Relaxed structures: Cm ScAl3N4(010) [wurtzite (11-20)] on Pnma GeS(001)

2 cells of ScAl3N4(010) on 3 of GeS(001), with [101] along [100]; the film is strained by +4.0% and −3.4% in the plane and +0.1% along its normal. The learned potential PET-MAD placed the film on the substrate, for up to three pairs of terminations. DFT then relaxed up to 6 Å on each side of the interface, with the rest of the substrate held and the rest of the film rigid, and the same atoms of each slab alone.

The interface (72 Al, 60 Ge, 96 N, 60 S and 24 Sc atoms), relaxed in r2SCAN+rVV10:
312
Lattice="0 10.5188 0 -10.8062 0 0 0 0 56" pbc="T T F"
Ge -8.098 0.469 7.09
Ge -4.496 0.469 7.09
Ge -0.894 0.469 7.09
S -9.899 1.477 8.36
S -6.296 1.477 8.36
S -2.694 1.477 8.36
S -8.102 8.924 8.374
S -4.5 8.924 8.374
S -0.898 8.924 8.374
Ge -9.907 3.919 8.848
Ge -6.305 3.919 8.848
Ge -2.703 3.919 8.848
Ge -9.903 9.251 9.969
Ge -6.301 9.251 9.969
Ge -2.699 9.251 9.969
S -8.106 3.632 10.427
S -4.504 3.632 10.427
S -0.902 3.632 10.427
S -9.904 6.888 10.552
S -6.302 6.888 10.552
S -2.7 6.888 10.552
Ge -8.098 1.262 11.156
Ge -4.496 1.262 11.156
Ge -0.894 1.262 11.156
Ge -8.101 6.58 12.144
Ge -4.499 6.58 12.144
Ge -0.897 6.58 12.144
S -9.898 1.608 12.743
S -6.296 1.608 12.743
S -2.693 1.608 12.743
S -8.105 8.924 12.852
S -4.503 8.924 12.852
S -0.9 8.924 12.852
Ge -9.906 3.96 13.4
Ge -6.304 3.96 13.4
Ge -2.702 3.96 13.4
Ge -9.906 9.219 14.447
Ge -6.304 9.219 14.447
Ge -2.702 9.219 14.447
S -8.105 3.664 14.995
S -4.503 3.664 14.995
S -0.9 3.664 14.995
S -9.906 6.854 15.056
S -6.304 6.854 15.056
S -2.702 6.854 15.056
Ge -8.105 1.299 15.605
Ge -4.503 1.299 15.605
Ge -0.9 1.299 15.605
Ge -8.105 6.559 16.651
Ge -4.503 6.559 16.651
Ge -0.9 6.559 16.651
S -9.906 1.595 17.2
S -6.304 1.595 17.2
S -2.702 1.595 17.2
S -8.105 8.924 17.261
S -4.503 8.924 17.261
S -0.9 8.924 17.261
Ge -9.906 3.96 17.81
Ge -6.304 3.96 17.81
Ge -2.702 3.96 17.81
Ge -9.906 9.219 18.856
Ge -6.304 9.219 18.856
Ge -2.702 9.219 18.856
S -8.105 3.664 19.405
S -4.503 3.664 19.405
S -0.9 3.664 19.405
S -9.906 6.854 19.465
S -6.304 6.854 19.465
S -2.702 6.854 19.465
Ge -8.105 1.299 20.014
Ge -4.503 1.299 20.014
Ge -0.9 1.299 20.014
Ge -8.105 6.559 21.061
Ge -4.503 6.559 21.061
Ge -0.9 6.559 21.061
S -9.906 1.595 21.609
S -6.304 1.595 21.609
S -2.702 1.595 21.609
S -8.105 8.924 21.67
S -4.503 8.924 21.67
S -0.9 8.924 21.67
Ge -9.906 3.96 22.219
Ge -6.304 3.96 22.219
Ge -2.702 3.96 22.219
Ge -9.906 9.219 23.265
Ge -6.304 9.219 23.265
Ge -2.702 9.219 23.265
S -8.099 3.668 23.818
S -4.478 3.66 23.813
S -0.895 3.661 23.813
S -6.35 6.9 23.882
S -9.919 6.876 23.959
S -2.727 6.861 24.034
Ge -8.14 1.283 24.276
Ge -4.371 1.282 24.318
Ge -0.875 1.29 24.393
Ge -8.094 6.587 25.499
Ge -0.922 6.529 25.605
Ge -4.57 6.598 25.61
S -6.256 1.552 25.781
S -9.867 1.545 25.958
S -2.628 1.478 26.033
S -1.019 8.932 26.236
S -8.182 8.961 26.185
S -4.55 9.042 26.174
Ge -2.591 3.732 26.806
Ge -9.631 3.849 26.751
Ge -6.218 3.859 26.82
Ge -6.366 10.073 27.379
Ge -10.018 9.486 27.669
Ge -2.849 8.837 27.87
S -2.889 6.535 27.951
S -7.945 3.289 28.256
S -4.382 3.203 28.352
S -0.587 3.363 28.365
Ge -4.982 5.55 28.889
S -10.27 7.259 28.883
S -6.116 8.288 29.452
Ge -0.792 5.248 29.684
Ge -7.792 6.758 29.817
N -4.565 5.55 30.772
Sc -8.164 9.882 30.826
Sc -2.824 9.935 30.804
N -10.142 5.34 30.977
Al -8.473 4.482 31.149
N -4.662 0.101 31.206
Al -2.928 4.66 31.163
Al -4.655 7.416 31.225
N -10.046 10.491 31.183
N -8.458 2.689 31.318
Al -10.137 7.258 31.279
N -8.393 7.81 31.318
N -2.97 8.034 31.335
Al -9.995 1.764 31.43
Al -4.561 1.88 31.393
N -3.033 2.848 31.354
N -7.343 0.079 32.533
N -1.918 0.133 32.535
Sc -5.58 4.628 32.466
N -7.545 5.244 32.644
Al -5.601 9.905 32.638
Al -0.219 9.886 32.649
Al -7.445 1.984 32.709
Al -2.053 2.002 32.718
N -5.661 2.555 32.748
Sc -0.268 4.557 32.662
N -2.16 5.337 32.739
Al -2.094 7.254 32.746
N -0.274 7.896 32.743
N -0.244 2.485 32.781
Al -7.444 7.171 32.805
N -5.674 7.888 32.753
N -10.079 5.327 34.235
N -4.722 5.334 34.172
Sc -8.308 9.844 34.191
Sc -2.917 9.858 34.151
Al -4.778 1.907 34.339
N -8.363 2.576 34.337
N -2.97 2.605 34.342
Al -8.358 4.56 34.273
Al -2.991 4.598 34.285
Al -10.157 7.23 34.329
Al -4.746 7.243 34.318
N -8.339 7.736 34.349
N -10.255 10.474 34.31
N -4.869 10.503 34.3
Al -10.171 1.874 34.363
N -2.94 7.762 34.366
N -2.009 0.049 35.848
Sc -5.628 4.569 35.842
N -7.403 0.051 35.861
Al -7.463 1.948 35.913
Al -2.069 1.946 35.907
N -5.646 2.471 35.919
N -0.245 2.466 35.922
Sc -0.235 4.565 35.872
N -7.57 5.205 35.882
N -2.18 5.213 35.889
Al -7.475 7.135 35.914
Al -2.08 7.145 35.908
N -5.673 7.843 35.904
N -0.268 7.841 35.904
Al -5.673 9.842 35.88
Al -0.282 9.837 35.884
Al -10.188 1.862 37.491
Al -4.785 1.862 37.491
N -8.377 2.588 37.491
N -2.974 2.588 37.491
Al -8.389 4.579 37.492
Al -2.986 4.579 37.492
N -10.103 5.325 37.492
N -4.699 5.325 37.492
Al -10.168 7.215 37.49
Al -4.764 7.215 37.49
N -8.338 7.701 37.491
N -2.935 7.701 37.491
Sc -8.343 9.804 37.492
Sc -2.94 9.804 37.492
N -10.277 10.461 37.492
N -4.874 10.461 37.492
N -7.401 0.066 39.094
N -1.998 0.066 39.094
Al -7.466 1.956 39.092
Al -2.063 1.956 39.092
N -5.637 2.442 39.093
N -0.234 2.442 39.093
Sc -5.641 4.545 39.094
Sc -0.238 4.545 39.094
N -7.575 5.202 39.094
N -2.172 5.202 39.094
Al -7.486 7.122 39.093
Al -2.083 7.122 39.093
N -5.676 7.847 39.093
N -0.272 7.847 39.093
Al -5.688 9.838 39.094
Al -0.284 9.838 39.094
Al -10.188 1.862 40.695
Al -4.785 1.862 40.695
N -8.377 2.588 40.695
N -2.974 2.588 40.695
Al -8.389 4.579 40.696
Al -2.986 4.579 40.696
N -10.103 5.325 40.696
N -4.699 5.325 40.696
Al -10.168 7.215 40.694
Al -4.764 7.215 40.694
N -8.338 7.701 40.695
N -2.935 7.701 40.695
Sc -8.343 9.804 40.696
Sc -2.94 9.804 40.696
N -10.277 10.461 40.696
N -4.874 10.461 40.696
N -7.401 0.066 42.298
N -1.998 0.066 42.298
Al -7.466 1.956 42.296
Al -2.063 1.956 42.296
N -5.637 2.442 42.297
N -0.234 2.442 42.297
Sc -5.641 4.545 42.298
Sc -0.238 4.545 42.298
N -7.575 5.202 42.298
N -2.172 5.202 42.298
Al -7.486 7.122 42.297
Al -2.083 7.122 42.297
N -5.676 7.847 42.297
N -0.272 7.847 42.297
Al -5.688 9.838 42.298
Al -0.284 9.838 42.298
Al -10.188 1.862 43.899
Al -4.785 1.862 43.899
N -8.377 2.588 43.899
N -2.974 2.588 43.899
Al -8.389 4.579 43.9
Al -2.986 4.579 43.9
N -10.103 5.325 43.9
N -4.699 5.325 43.9
Al -10.168 7.215 43.898
Al -4.764 7.215 43.898
N -8.338 7.701 43.899
N -2.935 7.701 43.899
Sc -8.343 9.804 43.9
Sc -2.94 9.804 43.9
N -10.277 10.461 43.9
N -4.874 10.461 43.9
Al -7.47 7.132 45.446
Al -2.067 7.132 45.446
Al -7.452 1.954 45.454
Al -2.049 1.954 45.454
N -5.63 2.463 45.46
N -0.227 2.463 45.46
N -7.566 5.206 45.498
N -2.163 5.206 45.498
N -5.665 7.851 45.474
N -0.262 7.851 45.474
Al -5.694 9.857 45.489
Al -0.291 9.857 45.489
N -7.421 0.057 45.551
N -2.018 0.057 45.551
Sc -5.615 4.562 45.56
Sc -0.212 4.562 45.56
N -8.35 7.748 47.028
N -2.947 7.748 47.028
N -10.291 0.024 47.096
N -4.888 0.024 47.096
Al -10.154 1.956 47.084
Al -4.751 1.956 47.084
N -8.352 2.602 47.068
N -2.949 2.602 47.068
Al -10.14 7.221 47.076
Al -4.737 7.221 47.076
Al -8.328 4.601 47.151
Al -2.925 4.601 47.151
N -10.067 5.332 47.22
N -4.664 5.332 47.22
Sc -8.376 9.852 47.226
Sc -2.973 9.852 47.226
Al -7.281 7.054 48.347
Al -1.878 7.054 48.347
Al -7.236 1.876 48.402
Al -1.833 1.876 48.402
N -5.644 2.686 48.531
N -0.241 2.686 48.531
N -5.713 7.952 48.522
N -0.309 7.952 48.522
Al -5.853 9.76 48.469
Al -0.45 9.76 48.469
N -7.45 5.286 48.655
N -2.047 5.286 48.655
N -7.378 0.126 48.806
N -1.975 0.126 48.806
Sc -5.567 4.625 48.912
Sc -0.164 4.625 48.912

The strained slab of Cm ScAl3N4(010) [wurtzite (11-20)] alone (72 Al, 96 N and 24 Sc atoms), relaxed in r2SCAN+rVV10:
192
Lattice="0 10.5188 0 -10.8062 0 0 0 0 32" pbc="T T F"
Sc -8.227 9.908 6.973
Sc -2.824 9.908 6.973
N -10.043 5.418 7.068
N -4.64 5.418 7.068
N -10.111 0.041 7.248
N -4.708 0.041 7.248
N -8.398 2.717 7.378
N -2.995 2.717 7.378
Al -8.521 4.525 7.408
Al -3.118 4.525 7.408
N -8.325 7.984 7.393
N -2.922 7.984 7.393
Al -9.911 7.163 7.505
Al -4.508 7.163 7.506
Al -9.956 1.808 7.561
Al -4.553 1.808 7.561
N -7.332 0.101 8.663
N -1.929 0.101 8.663
Sc -5.647 4.611 8.65
Sc -0.244 4.611 8.65
Al -5.603 9.874 8.739
Al -0.2 9.874 8.739
Al -7.418 1.983 8.822
Al -2.014 1.983 8.822
N -7.556 5.3 8.794
N -2.153 5.3 8.794
Al -7.423 7.23 8.823
Al -2.02 7.23 8.823
N -5.625 7.885 8.838
N -0.222 7.885 8.837
N -5.627 2.515 8.878
N -0.223 2.515 8.878
N -10.094 5.331 10.325
N -4.691 5.331 10.325
Sc -8.3 9.831 10.292
Sc -2.897 9.831 10.292
N -8.347 2.603 10.432
N -2.944 2.603 10.431
Al -8.366 4.605 10.399
Al -2.962 4.605 10.399
Al -10.125 7.23 10.443
Al -4.721 7.23 10.443
N -8.304 7.733 10.444
N -2.901 7.733 10.444
N -10.245 10.488 10.396
N -4.842 10.488 10.396
Al -10.154 1.892 10.463
Al -4.751 1.892 10.463
N -7.388 0.056 11.959
N -1.985 0.056 11.959
Al -7.448 1.952 12.01
Al -2.045 1.952 12.01
N -5.626 2.464 12.026
N -0.223 2.464 12.026
Sc -5.616 4.564 11.965
Sc -0.213 4.564 11.965
N -7.555 5.216 11.996
N -2.152 5.216 11.996
Al -7.453 7.143 12.012
Al -2.05 7.143 12.012
N -5.647 7.853 12.009
N -0.243 7.853 12.009
Al -5.658 9.848 11.985
Al -0.255 9.848 11.985
Al -10.165 1.868 13.595
Al -4.762 1.868 13.595
N -8.355 2.594 13.595
N -2.952 2.594 13.595
Al -8.367 4.585 13.596
Al -2.964 4.585 13.596
N -10.08 5.331 13.595
N -4.677 5.331 13.595
Al -10.145 7.221 13.594
Al -4.742 7.221 13.594
N -8.316 7.707 13.595
N -2.913 7.707 13.595
Sc -8.32 9.81 13.596
Sc -2.917 9.81 13.596
N -10.255 10.467 13.596
N -4.851 10.467 13.596
N -7.379 0.072 15.198
N -1.976 0.072 15.198
Al -7.444 1.962 15.196
Al -2.041 1.962 15.196
N -5.615 2.447 15.197
N -0.212 2.447 15.197
Sc -5.619 4.55 15.198
Sc -0.216 4.55 15.198
N -7.553 5.207 15.198
N -2.15 5.207 15.198
Al -7.464 7.127 15.197
Al -2.061 7.127 15.197
N -5.653 7.853 15.197
N -0.25 7.853 15.197
Al -5.665 9.844 15.198
Al -0.262 9.844 15.198
Al -10.165 1.868 16.799
Al -4.762 1.868 16.799
N -8.355 2.594 16.799
N -2.952 2.594 16.799
Al -8.367 4.585 16.8
Al -2.964 4.585 16.8
N -10.08 5.331 16.8
N -4.677 5.331 16.8
Al -10.145 7.221 16.798
Al -4.742 7.221 16.798
N -8.316 7.707 16.799
N -2.913 7.707 16.799
Sc -8.32 9.81 16.8
Sc -2.917 9.81 16.8
N -10.255 10.467 16.8
N -4.851 10.467 16.8
N -7.379 0.072 18.402
N -1.976 0.072 18.402
Al -7.444 1.962 18.4
Al -2.041 1.962 18.4
N -5.615 2.447 18.401
N -0.212 2.447 18.401
Sc -5.619 4.55 18.402
Sc -0.216 4.55 18.402
N -7.553 5.207 18.402
N -2.15 5.207 18.402
Al -7.464 7.127 18.401
Al -2.061 7.127 18.401
N -5.653 7.853 18.401
N -0.25 7.853 18.401
Al -5.665 9.844 18.402
Al -0.262 9.844 18.402
Al -10.165 1.868 20.003
Al -4.762 1.868 20.003
N -8.355 2.594 20.003
N -2.952 2.594 20.003
Al -8.367 4.585 20.004
Al -2.964 4.585 20.004
N -10.08 5.331 20.004
N -4.677 5.331 20.004
Al -10.145 7.221 20.002
Al -4.742 7.221 20.002
N -8.316 7.707 20.003
N -2.913 7.707 20.003
Sc -8.32 9.81 20.004
Sc -2.917 9.81 20.004
N -10.255 10.467 20.004
N -4.851 10.467 20.004
Al -7.448 7.137 21.549
Al -2.045 7.137 21.549
Al -7.429 1.96 21.558
Al -2.026 1.96 21.558
N -5.608 2.468 21.564
N -0.204 2.468 21.564
N -7.543 5.211 21.602
N -2.14 5.211 21.602
N -5.643 7.857 21.578
N -0.24 7.857 21.578
Al -5.671 9.863 21.593
Al -0.268 9.863 21.593
N -7.398 0.063 21.655
N -1.995 0.063 21.655
Sc -5.593 4.568 21.664
Sc -0.19 4.568 21.664
N -8.328 7.754 23.132
N -2.925 7.754 23.132
N -10.269 0.03 23.2
N -4.866 0.03 23.2
Al -10.132 1.962 23.188
Al -4.729 1.962 23.188
N -8.329 2.607 23.172
N -2.926 2.607 23.172
Al -10.118 7.227 23.18
Al -4.715 7.227 23.18
Al -8.306 4.607 23.255
Al -2.903 4.607 23.255
N -10.045 5.338 23.324
N -4.642 5.338 23.324
Sc -8.354 9.857 23.33
Sc -2.951 9.857 23.33
Al -7.214 1.882 24.506
Al -1.81 1.882 24.506
Al -7.259 7.06 24.451
Al -1.856 7.06 24.451
N -5.622 2.691 24.635
N -0.219 2.691 24.635
N -5.69 7.957 24.626
N -0.287 7.957 24.626
Al -5.831 9.766 24.573
Al -0.428 9.766 24.573
N -7.428 5.292 24.759
N -2.025 5.292 24.759
N -7.356 0.132 24.91
N -1.953 0.132 24.91
Sc -5.544 4.63 25.016
Sc -0.141 4.63 25.016
